Relaxed structures from a DFT study of an O vacancy near the interface of amorphous HfO2 on amorphous InGaZn4O7

They can include metastable forms and reference structures, such as a clean host or a free molecule. Learned potentials proposed many of the starting structures, and made any amorphous part.

A reaction's end (Ga11H2Hf40In11O156Zn44, charge +2), relaxed in r2SCAN:
264
Lattice="11 0 0 0 11 0 0 0 26.5684" pbc="T T T"
O 4.354 8.641 0.174
O 10.955 7.08 0.551
O 2.962 6.528 0.732
O 9.729 9.509 0.842
O 6.768 8.976 0.874
In 3.119 3.029 0.985
Zn 7.349 7.099 1.102
Zn 0.231 10.716 1.176
O 6.169 5.53 1.317
Zn 5.954 1.754 1.35
O 1.585 4.384 1.478
Zn 2.868 8.383 1.532
O 5.1 10.991 1.523
In 7.995 10.498 1.579
O 1.857 9.965 1.71
H 10.357 1.306 1.827
Zn 4.46 6.076 2.023
Zn 10.177 7.907 2.162
Zn 3.328 0.061 2.317
O 7.647 1.422 2.426
O 5.044 3.277 2.378
Zn 5.562 9.144 2.493
O 2.612 1.861 2.643
O 8.799 4.049 2.633
Ga 9.227 2.3 2.698
Zn 6.779 4.281 2.68
O 8.441 7.228 2.748
O 4.269 7.831 2.928
Zn 1.545 5.19 3.216
O 7.101 9.916 3.544
O 0.144 6.467 3.619
O 3.522 5.443 3.678
Zn 1.045 1.97 3.75
O 10.3 9.142 3.865
In 3.8 3.286 4.046
In 9.01 5.67 4.072
O 4.064 10.589 4.101
O 10.144 1.862 4.318
Zn 5.891 0.222 4.368
O 1.766 3.614 4.527
O 7.021 4.855 4.546
Zn 8.267 8.694 4.478
O 2.213 8.364 4.587
Ga 3.642 7.069 4.667
Ga 0.431 7.919 4.741
Zn 10.276 10.903 4.711
O 5.179 2.071 5.031
O 1.316 0.311 5.1
Ga 2.771 10.031 5.209
Zn 6.545 3.336 5.571
O 8.272 7.155 5.633
O 10.038 4.946 5.811
O 5.078 7.386 5.757
Zn 1.032 4.776 5.963
O 8.981 10.364 6.048
Zn 9.66 3.041 6.083
Zn 6.527 6.125 6.087
O 2.41 6.13 6.283
O 6.094 10.833 6.36
O 0.096 7.904 6.542
O 7.913 2.357 6.638
Ga 1.234 1.363 6.66
Zn 4.757 1.264 6.762
O 5.342 4.473 6.848
Zn 5.411 8.995 6.764
Ga 7.786 0.466 6.918
O 0.499 3.011 6.911
O 3.343 9.493 6.909
In 9.457 6.581 7.31
O 2.917 1.143 7.374
Zn 10.292 9.556 7.38
Zn 3.732 5.325 7.505
Zn 2.01 7.679 7.564
O 0.088 0.35 7.684
O 7.599 5.54 7.948
O 6.383 8.369 8.366
O 5.274 2.018 8.489
In 6.525 3.714 8.485
Ga 2.698 10.473 8.47
O 7.75 0.286 8.732
Zn 0.662 3.89 8.727
O 10.678 5.56 8.699
O 9.429 8.392 8.732
O 1.426 9.138 8.776
O 2.625 4.164 8.876
O 3.507 6.925 8.856
Zn 3.344 2.373 9.195
Ga 0.245 0.94 9.435
Zn 4.661 8.379 9.47
Zn 5.776 0.557 9.631
In 6.758 6.5 9.613
O 4.217 10.271 9.598
O 2.056 0.797 9.799
O 10.685 2.612 9.812
In 7.756 9.37 9.793
O 5.354 4.92 10.022
In 10.973 8.955 10.323
Zn 8.296 1.387 10.408
O 7.371 3.143 10.417
Ga 10.303 5.929 10.442
O 10.117 10.887 10.374
In 3.284 5.533 10.456
O 8.452 6.142 10.861
O 6.065 8.019 10.873
O 4.09 2.115 11.023
O 0.595 7.105 11.017
O 6.94 0 11.085
Zn 5.584 3.366 11.387
In 3.33 0.008 11.524
O 8.971 8.871 11.495
Zn 8.429 4.298 11.64
O 10.427 4.574 11.712
Zn 10.781 2.651 11.774
O 1.587 9.806 11.897
O 2.29 4.602 12.075
O 3.717 6.901 12.1
Zn 2.077 7.97 12.168
Zn 9.416 10.649 12.235
O 9.092 1.623 12.279
Zn 2.756 2.682 12.399
Zn 8.299 7.402 12.541
Ga 5.167 7.968 12.583
O 4.709 9.762 12.58
Zn 6.379 10.795 12.929
O 1.024 1.841 12.974
Zn 0.56 5.463 13.068
O 5.139 4.03 13.167
O 3.706 0.97 13.445
O 6.549 7.037 13.417
O 8.179 4.124 13.561
Zn 3.484 5.148 13.607
Zn 1.035 10.894 13.685
O 6.533 1.63 13.762
Ga 8.264 2.289 13.842
O 1.373 7.141 13.76
O 9.542 6.676 13.876
O 10.203 9.998 13.871
Zn 6.479 5.101 13.978
Zn 10.729 8.145 14.312
O 7.15 9.597 14.273
O 2.957 3.232 14.407
O 10.929 4.287 14.636
Zn 4.069 10.283 14.589
Hf 4.804 2.252 14.674
O 4.505 8.223 14.708
O 2.169 9.756 14.873
Hf 1.141 2.719 14.987
O 9.289 1.536 15.171
Hf 9.275 5.275 15.341
O 3.096 5.784 15.427
Hf 2.558 7.74 15.401
Hf 8.726 10.347 15.356
Hf 6.496 7.854 15.515
O 0.958 0.889 15.614
O 7.254 5.908 15.616
O 4.751 0.696 16.009
O 5.112 3.785 16.033
O 0.621 7.964 16.143
O 8.45 8.361 16.108
O 8.19 3.777 16.234
O 7.517 0.47 16.547
O 10.22 10.025 16.621
O 1.829 3.34 16.826
Hf 1.284 10.292 16.857
O 5.351 6.554 17.014
O 5.851 9.098 17.003
Hf 3.388 4.659 17.101
O 9.793 6.033 17.137
Hf 8.723 2.076 17.201
O 2.876 8.774 17.184
Hf 6.584 4.717 17.364
Hf 10.064 8.044 17.442
Hf 5.823 0.059 17.651
O 1.916 0.701 18.091
O 10.232 3.52 18.072
Hf 4.44 7.919 18.176
O 10.123 1.041 18.311
O 7.231 2.849 18.323
O 2.953 6.218 18.332
Hf 0.895 2.317 18.511
O 4.871 4.253 18.499
O 0.293 9.391 18.636
O 7.659 5.825 18.767
O 8.731 8.644 18.931
O 7.464 0.253 19.012
O 4.72 9.864 18.974
O 5.075 1.48 19.221
Hf 9.542 5.093 19.197
O 2.289 3.776 19.269
O 0.275 6.829 19.351
Hf 9.335 10.598 19.545
O 5.581 7.381 19.831
Hf 4.17 3.225 20.086
Hf 1.828 5.656 20.096
Hf 7.18 1.956 20.279
Hf 7.618 7.622 20.254
Hf 1.033 8.743 20.35
O 8.609 3.607 20.402
O 0.59 1.999 20.528
O 2.361 10.293 20.521
O 2.714 7.563 20.645
Hf 4.322 10.952 20.554
O 10.908 4.651 20.763
O 8.942 1.083 20.872
O 8.945 6.373 20.955
O 5.891 3.377 21.127
O 10.844 10.324 21.059
O 3.296 1.656 21.186
O 3.596 5.035 21.176
O 8.291 9.485 21.3
O 6.13 0.496 21.449
Hf 9.971 2.702 21.6
Hf 4.647 7.347 21.656
Hf 1.532 0.691 21.784
O 4.667 9.411 21.903
O 10.913 7.963 22.046
O 6.667 7.926 22.145
O 1.389 5.914 22.328
Hf 10.209 5.857 22.459
O 7.886 2.504 22.746
O 5.681 5.841 22.691
Hf 6.572 9.98 22.677
Hf 9.803 9.796 22.802
O 10.873 1.201 22.987
Hf 6.558 4.042 22.954
O 1.676 9.682 22.956
O 1.845 3.351 23.136
O 10.303 3.913 23.24
Hf 3.076 4.796 23.169
O 8.23 5.436 23.45
O 3.506 7.152 23.374
Hf 1.488 7.69 23.428
O 4.659 3.474 23.649
O 8.238 10.822 23.61
O 2.38 0.956 23.708
O 8.791 8.206 23.769
Hf 7.059 7.051 24.089
O 5.694 0.625 24.273
Hf 0.571 2.594 24.548
O 10.949 6.696 24.453
O 6.013 8.887 24.503
Hf 7.762 1.488 24.646
O 10.778 9.573 24.648
Hf 3.998 1.799 24.652
Zn 9.094 4.168 24.922
Hf 1.805 10.378 24.889
O 7.16 3.531 25.028
O 2.504 5.572 25.003
O 9.554 2.007 25.197
O 5.56 6.137 25.286
O 2.14 8.406 25.252
Hf 3.866 7.172 25.522
Hf 9.841 8.03 25.616
H 10.587 0.788 25.746
O 2.359 2.703 25.668
O 3.593 10.993 25.722
O 10.9 4.17 25.756
O 8.175 6.946 25.901
O 0.554 0.703 25.975
Hf 5.504 10.184 26.069
Zn 5.926 4.438 26.235
O 7.186 0.501 26.403
O 4.891 2.673 26.402
Hf 1.096 5.569 26.481

A reaction's end (Ga11H2Hf40In11O156Zn44, charge +2), relaxed in r2SCAN:
264
Lattice="11 0 0 0 11 0 0 0 26.5684" pbc="T T T"
O 4.397 8.596 0.133
In 2.464 2.629 0.593
O 10.938 7.065 0.604
O 2.942 6.437 0.655
H 10.017 2.609 0.885
O 6.797 8.932 0.884
O 9.744 9.545 0.962
Zn 7.337 7.045 1.107
Zn 0.183 10.887 1.187
O 1.462 4.311 1.33
O 6.179 5.486 1.335
O 1.889 9.961 1.328
Zn 5.817 1.754 1.411
Zn 2.837 8.313 1.429
O 5.157 10.924 1.514
In 7.965 10.508 1.584
Zn 4.425 5.977 1.978
Ga 9.238 2.384 2.2
Zn 10.152 7.903 2.188
Zn 3.336 10.94 2.187
O 7.666 1.446 2.283
O 2.711 1.801 2.463
O 5.298 3.253 2.487
Zn 5.553 9.068 2.477
Zn 6.87 4.308 2.779
O 8.421 7.164 2.776
O 10.488 1.016 2.897
O 4.219 7.772 2.858
O 8.824 3.969 2.961
Zn 1.49 5.061 3.088
O 7.049 9.904 3.549
Zn 1.113 1.8 3.586
O 3.442 5.381 3.618
O 0.159 6.315 3.729
In 3.774 3.209 3.832
O 10.271 8.96 3.909
O 3.98 10.598 4.039
In 9.019 5.666 4.193
Zn 8.185 8.581 4.348
Zn 5.815 0.207 4.367
O 1.697 3.453 4.415
Zn 10.228 10.82 4.446
O 2.192 8.348 4.543
Ga 3.607 7.022 4.616
O 7.003 4.951 4.654
Ga 0.447 7.81 4.791
O 5.108 2.072 5.035
O 1.25 0.313 5.07
Ga 2.721 10.021 5.184
Zn 6.398 3.409 5.551
O 8.27 7.223 5.692
O 5.039 7.41 5.705
Zn 1.03 4.716 5.851
O 10.04 5.034 5.97
O 9.083 10.666 5.982
O 2.379 6.102 6.228
Zn 6.509 6.191 6.154
O 6.09 10.862 6.353
Ga 1.183 1.368 6.626
O 0.129 7.96 6.591
Zn 9.487 3.352 6.671
Zn 5.38 9.008 6.743
Zn 4.708 1.284 6.762
O 7.805 2.489 6.788
Ga 7.763 0.546 6.912
O 0.425 3.016 6.908
O 5.328 4.518 6.91
O 3.313 9.518 6.883
Zn 10.238 9.647 7.29
O 2.868 1.167 7.357
In 9.461 6.683 7.38
Zn 3.691 5.331 7.485
Zn 2.006 7.689 7.575
O 0.181 0.313 7.742
O 7.625 5.55 7.98
O 6.363 8.361 8.337
O 5.241 2.019 8.492
In 6.508 3.71 8.498
Ga 2.677 10.502 8.462
O 7.754 0.295 8.718
O 10.656 5.568 8.742
O 9.42 8.489 8.693
Zn 0.7 3.933 8.75
O 3.503 6.914 8.834
O 2.632 4.173 8.889
O 1.506 9.114 8.858
Zn 3.346 2.383 9.217
Zn 4.641 8.384 9.447
Ga 0.277 0.964 9.468
Zn 5.764 0.57 9.631
In 6.753 6.495 9.633
O 4.217 10.281 9.579
O 2.084 0.826 9.829
O 10.692 2.64 9.798
In 7.721 9.381 9.785
O 5.362 4.922 10.061
In 10.966 8.98 10.295
Zn 8.297 1.38 10.419
O 7.377 3.141 10.425
O 10.132 10.922 10.396
In 3.305 5.545 10.468
Ga 10.303 5.933 10.488
O 8.45 6.146 10.886
O 6.062 8.039 10.853
O 4.108 2.123 11.046
O 0.566 7.141 11.041
O 6.931 0.012 11.078
Zn 5.598 3.366 11.417
In 3.349 0.007 11.53
O 8.963 8.887 11.473
Zn 8.431 4.295 11.651
O 10.436 4.571 11.739
Zn 10.778 2.648 11.781
O 1.599 9.831 11.921
O 2.31 4.613 12.089
O 3.72 6.936 12.076
Zn 2.07 7.987 12.164
Zn 9.438 10.647 12.245
O 9.094 1.623 12.291
Zn 2.762 2.681 12.406
Zn 8.323 7.422 12.55
Ga 5.178 7.976 12.578
O 4.733 9.771 12.588
Zn 6.4 10.803 12.936
O 1.029 1.843 12.979
Zn 0.584 5.455 13.088
O 5.153 4.037 13.197
O 6.565 7.046 13.408
O 3.718 0.966 13.463
O 8.194 4.123 13.572
Zn 3.486 5.126 13.647
Zn 1.06 10.887 13.693
O 6.545 1.635 13.774
O 1.402 7.132 13.764
Ga 8.278 2.289 13.862
O 9.559 6.679 13.882
O 10.223 9.989 13.874
Zn 6.501 5.115 13.975
Zn 10.757 8.138 14.323
O 7.179 9.599 14.273
O 2.966 3.226 14.406
O 10.947 4.285 14.65
Zn 4.088 10.281 14.597
Hf 4.814 2.249 14.693
O 4.53 8.217 14.711
O 2.193 9.75 14.889
Hf 1.151 2.708 14.995
O 9.319 1.536 15.18
Hf 9.29 5.271 15.344
Hf 2.587 7.728 15.404
Hf 8.752 10.342 15.366
O 3.108 5.77 15.471
Hf 6.519 7.855 15.518
O 0.985 0.882 15.639
O 7.271 5.907 15.617
O 4.773 0.69 16.022
O 5.113 3.771 16.073
O 0.65 7.95 16.149
O 8.474 8.356 16.108
O 8.21 3.773 16.245
O 7.537 0.469 16.544
O 10.255 10.006 16.62
O 1.859 3.318 16.826
Hf 1.316 10.267 16.866
O 5.381 6.549 17.025
O 5.884 9.096 17.014
O 9.82 6.028 17.139
Hf 8.745 2.065 17.216
Hf 3.404 4.645 17.154
O 2.903 8.744 17.191
Hf 6.604 4.713 17.377
Hf 10.088 8.041 17.445
Hf 5.847 0.06 17.665
O 1.971 0.654 18.115
O 10.264 3.506 18.082
Hf 4.479 7.914 18.186
O 10.158 1.016 18.293
O 7.255 2.854 18.334
O 2.995 6.214 18.398
Hf 0.927 2.27 18.493
O 4.902 4.261 18.541
O 0.331 9.364 18.654
O 7.696 5.829 18.777
O 8.754 8.645 18.921
O 7.502 0.266 19.009
O 4.718 9.867 18.972
O 5.091 1.474 19.234
O 2.327 3.759 19.249
Hf 9.593 5.096 19.19
O 0.302 6.795 19.372
Hf 9.367 10.59 19.578
O 5.602 7.385 19.849
Hf 4.187 3.202 20.11
Hf 1.858 5.628 20.131
Hf 7.654 7.6 20.239
Hf 7.218 1.971 20.285
O 8.655 3.622 20.405
Hf 1.052 8.729 20.385
O 0.622 1.923 20.488
Hf 4.367 10.937 20.58
O 2.714 7.514 20.746
O 2.405 10.253 20.683
O 10.947 4.633 20.77
O 8.984 1.119 20.855
O 8.995 6.369 20.955
O 5.926 3.409 21.111
O 10.879 10.312 21.075
O 3.362 1.625 21.261
O 3.535 4.896 21.299
O 8.37 9.485 21.292
O 6.195 0.489 21.428
Hf 10.049 2.727 21.552
Hf 4.683 7.34 21.702
Hf 1.56 0.717 21.86
O 4.786 9.4 21.875
O 6.76 7.886 22.138
O 10.975 7.932 22.084
O 1.388 5.854 22.389
Hf 10.218 5.88 22.474
Hf 6.717 9.932 22.59
O 1.567 3.089 22.745
O 5.708 5.873 22.724
O 7.852 2.523 22.752
Hf 9.983 9.853 22.92
O 10.791 1.123 23
Hf 6.503 4.062 22.952
O 1.424 9.734 23.15
O 10.235 3.89 23.247
Hf 2.806 4.486 23.208
O 3.617 7.449 23.431
O 8.25 5.471 23.463
Hf 1.577 7.668 23.485
O 4.621 3.425 23.566
O 8.306 10.859 23.552
O 8.874 8.269 23.826
O 2.318 0.946 23.85
Hf 7.108 7.077 24.129
O 5.735 0.674 24.201
Hf 7.651 1.447 24.545
Hf 0.508 2.51 24.463
O 10.958 6.756 24.518
O 6.138 8.928 24.474
Hf 4.059 1.75 24.632
O 2.403 5.762 24.803
Zn 9.036 4.271 24.899
O 10.684 9.821 24.943
O 2.397 3.178 25.14
O 7.11 3.503 25.06
O 9.533 1.957 25.249
Hf 1.761 10.412 25.159
O 5.599 6.115 25.306
O 2.084 8.408 25.346
Hf 3.9 7.142 25.483
O 10.864 4.157 25.678
Hf 9.854 8.112 25.692
O 3.692 10.995 25.725
O 8.213 6.96 25.928
Hf 5.566 10.134 26.062
H 9.636 2.054 26.221
O 7.223 0.43 26.312
O 0.994 1.109 26.263
Zn 5.826 4.36 26.296
O 4.63 2.615 26.443
Hf 1.05 5.615 26.366

A reaction's end (Ga11H2Hf40In11O156Zn44, charge +2), relaxed in r2SCAN:
264
Lattice="11 0 0 0 11 0 0 0 26.5684" pbc="T T T"
Zn 10.149 0.397 0.026
O 4.324 8.635 0.024
In 2.358 2.642 0.546
O 2.904 6.452 0.647
O 10.914 7.092 0.616
O 9.532 9.466 0.788
O 6.682 8.946 0.93
O 1.933 9.972 1.046
Zn 5.665 1.732 1.1
Zn 7.338 7.09 1.125
O 1.398 4.326 1.312
O 6.137 5.505 1.326
Zn 2.81 8.339 1.387
In 7.897 10.481 1.638
O 5.13 10.92 1.587
O 9.255 1.067 1.747
Zn 4.416 6.092 1.915
Zn 10.115 8.067 2.148
H 0.831 10.801 2.122
Zn 3.258 10.953 2.09
O 2.698 1.84 2.439
H 0.368 0.262 2.556
O 5.653 2.912 2.585
O 8.874 4.135 2.642
Zn 5.495 9.149 2.577
Zn 6.872 4.378 2.712
Ga 9.39 2.471 2.794
O 8.416 7.267 2.776
O 4.176 7.816 2.841
Zn 1.55 5.079 3.07
O 3.563 5.356 3.54
O 7.076 10.075 3.583
In 3.903 3.203 3.715
O 0.199 6.358 3.67
Zn 1.213 1.817 3.75
O 10.307 9.078 3.902
O 3.933 10.592 3.98
In 9.052 5.758 4.123
O 10.235 1.886 4.32
Zn 5.709 0.279 4.378
O 1.856 3.527 4.394
O 2.21 8.329 4.543
O 7.1 4.871 4.601
Ga 3.618 6.981 4.619
Zn 8.263 8.799 4.565
Zn 10.29 10.89 4.645
Ga 0.45 7.843 4.742
O 1.317 0.276 5.12
O 5.066 2.089 5.081
Ga 2.76 9.98 5.194
Zn 6.467 3.351 5.555
O 5.103 7.398 5.629
O 8.292 7.21 5.672
Zn 1.086 4.718 5.813
O 10.07 4.957 5.838
O 8.976 10.361 6.002
Zn 9.652 3.075 6.142
Zn 6.546 6.149 6.096
O 2.47 6.093 6.174
O 6.048 10.827 6.344
O 7.903 2.338 6.571
O 0.143 7.891 6.555
Ga 1.227 1.35 6.667
Zn 5.393 8.961 6.74
Zn 4.728 1.284 6.803
Ga 7.758 0.454 6.882
O 0.54 3.024 6.869
O 5.385 4.515 6.877
O 3.335 9.457 6.893
In 9.488 6.582 7.336
O 2.896 1.104 7.399
Zn 10.309 9.56 7.365
Zn 3.723 5.294 7.481
Zn 2.025 7.678 7.541
O 0.045 0.375 7.681
O 7.646 5.531 7.973
O 6.373 8.343 8.334
O 5.268 2.032 8.511
In 6.532 3.723 8.503
Ga 2.703 10.461 8.481
O 7.728 0.275 8.701
Zn 0.686 3.899 8.694
O 10.715 5.569 8.718
O 9.433 8.41 8.721
O 3.491 6.918 8.817
O 1.409 9.155 8.762
O 2.65 4.162 8.87
Zn 3.336 2.367 9.23
Ga 0.253 0.943 9.44
Zn 4.667 8.357 9.456
Zn 5.779 0.55 9.628
In 6.791 6.496 9.622
O 4.222 10.255 9.598
O 2.061 0.791 9.82
O 10.721 2.628 9.803
In 7.753 9.37 9.784
O 5.374 4.928 10.043
In 10.971 8.964 10.325
Zn 8.304 1.369 10.418
O 7.385 3.132 10.425
O 10.107 10.906 10.377
In 3.301 5.54 10.454
Ga 10.332 5.919 10.461
O 8.479 6.134 10.875
O 6.096 8.033 10.852
O 4.102 2.108 11.045
O 0.603 7.12 11.024
O 6.949 0.001 11.082
Zn 5.597 3.364 11.408
In 3.347 0 11.544
O 8.983 8.879 11.489
Zn 8.452 4.286 11.646
O 10.453 4.564 11.727
Zn 10.797 2.639 11.773
O 1.594 9.809 11.904
O 3.739 6.944 12.047
O 2.325 4.61 12.086
Zn 2.086 7.972 12.169
O 9.105 1.619 12.295
Zn 9.437 10.644 12.257
Zn 2.764 2.677 12.409
Zn 8.335 7.406 12.547
Ga 5.196 7.973 12.572
O 4.745 9.766 12.584
Zn 6.41 10.8 12.944
O 1.037 1.824 12.978
Zn 0.581 5.454 13.087
O 5.157 4.032 13.192
O 6.579 7.051 13.409
O 3.728 0.954 13.472
O 8.195 4.117 13.565
Zn 3.488 5.108 13.656
Zn 1.054 10.88 13.703
O 6.549 1.631 13.784
O 1.41 7.125 13.764
Ga 8.284 2.283 13.867
O 9.572 6.673 13.879
O 10.223 9.984 13.89
Zn 6.501 5.116 13.969
Zn 10.762 8.131 14.342
O 7.187 9.607 14.296
O 2.966 3.214 14.4
O 10.944 4.272 14.641
Zn 4.096 10.275 14.606
Hf 4.819 2.246 14.703
O 4.539 8.217 14.714
O 2.194 9.741 14.881
Hf 1.149 2.698 14.994
O 9.317 1.532 15.193
Hf 9.284 5.261 15.334
Hf 2.596 7.721 15.404
Hf 8.764 10.334 15.4
O 3.11 5.763 15.474
Hf 6.529 7.863 15.532
O 0.985 0.874 15.647
O 7.265 5.908 15.612
O 4.779 0.69 16.035
O 5.102 3.771 16.078
O 8.478 8.352 16.137
O 8.193 3.77 16.239
O 0.661 7.929 16.158
O 7.548 0.461 16.584
O 10.275 9.983 16.644
O 1.853 3.31 16.816
Hf 1.331 10.257 16.872
O 5.387 6.563 17.034
O 5.888 9.103 17.038
O 9.804 6.015 17.12
Hf 8.742 2.079 17.228
Hf 3.39 4.646 17.168
O 2.923 8.753 17.178
Hf 6.599 4.729 17.381
Hf 10.119 8.016 17.48
Hf 5.843 0.069 17.689
O 1.974 0.647 18.125
O 10.251 3.501 18.091
Hf 4.484 7.927 18.194
O 10.148 1.008 18.3
O 7.26 2.875 18.353
O 2.989 6.232 18.405
Hf 0.921 2.261 18.491
O 4.898 4.28 18.541
O 0.396 9.326 18.658
O 7.692 5.853 18.772
O 8.782 8.666 18.96
O 4.701 9.883 18.998
O 7.482 0.283 19.056
O 5.085 1.49 19.242
O 2.317 3.779 19.213
Hf 9.589 5.113 19.184
O 0.239 6.736 19.301
Hf 9.346 10.62 19.611
O 5.597 7.412 19.873
Hf 4.17 3.22 20.11
Hf 1.832 5.633 20.123
Hf 7.216 2.011 20.312
Hf 7.651 7.632 20.261
O 8.656 3.64 20.442
Hf 1.06 8.774 20.42
O 0.625 1.92 20.475
Hf 4.362 10.975 20.604
O 10.94 4.638 20.774
O 2.69 7.51 20.771
O 2.411 10.265 20.77
O 8.978 1.156 20.89
O 8.96 6.371 20.961
O 5.912 3.454 21.111
O 10.874 10.342 21.082
O 3.35 1.663 21.262
O 3.461 4.833 21.314
O 8.376 9.547 21.341
O 6.175 0.547 21.467
Hf 10.087 2.751 21.552
Hf 4.676 7.414 21.724
Hf 1.552 0.746 21.924
O 4.793 9.449 21.91
O 10.957 7.898 22.028
O 6.766 7.945 22.162
O 1.358 5.82 22.4
Hf 10.18 5.891 22.482
Hf 6.727 10.005 22.635
O 1.452 2.973 22.736
O 5.677 5.931 22.723
O 7.778 2.546 22.806
Hf 9.984 9.922 22.946
O 10.757 1.104 23.026
Hf 6.459 4.106 22.956
Hf 2.698 4.404 23.201
O 1.244 9.695 23.224
O 10.166 3.907 23.271
O 3.583 7.529 23.441
O 8.217 5.517 23.47
Hf 1.534 7.661 23.466
O 4.585 3.459 23.578
O 8.29 10.894 23.651
O 2.475 0.75 23.819
O 8.904 8.32 23.849
Hf 7.096 7.128 24.132
O 5.736 0.666 24.282
Hf 0.324 2.54 24.527
O 10.93 6.743 24.5
O 6.18 8.985 24.504
Hf 7.692 1.554 24.611
Hf 4.044 1.745 24.604
O 2.389 5.719 24.79
Zn 8.962 4.389 24.985
O 2.297 3.131 25.062
O 7.085 3.582 25.086
O 10.64 9.993 25.086
O 5.588 6.173 25.301
Hf 1.787 10.385 25.337
O 9.494 1.857 25.358
Hf 3.848 7.126 25.446
O 1.979 8.346 25.353
O 10.761 4.204 25.728
Hf 9.829 8.136 25.711
O 3.702 0.152 25.893
O 8.198 6.965 25.938
Hf 5.528 10.154 26.082
O 0.959 1.193 26.173
Zn 5.761 4.427 26.259
O 4.514 2.78 26.436
Hf 1.003 5.661 26.352
O 7.045 0.657 26.535
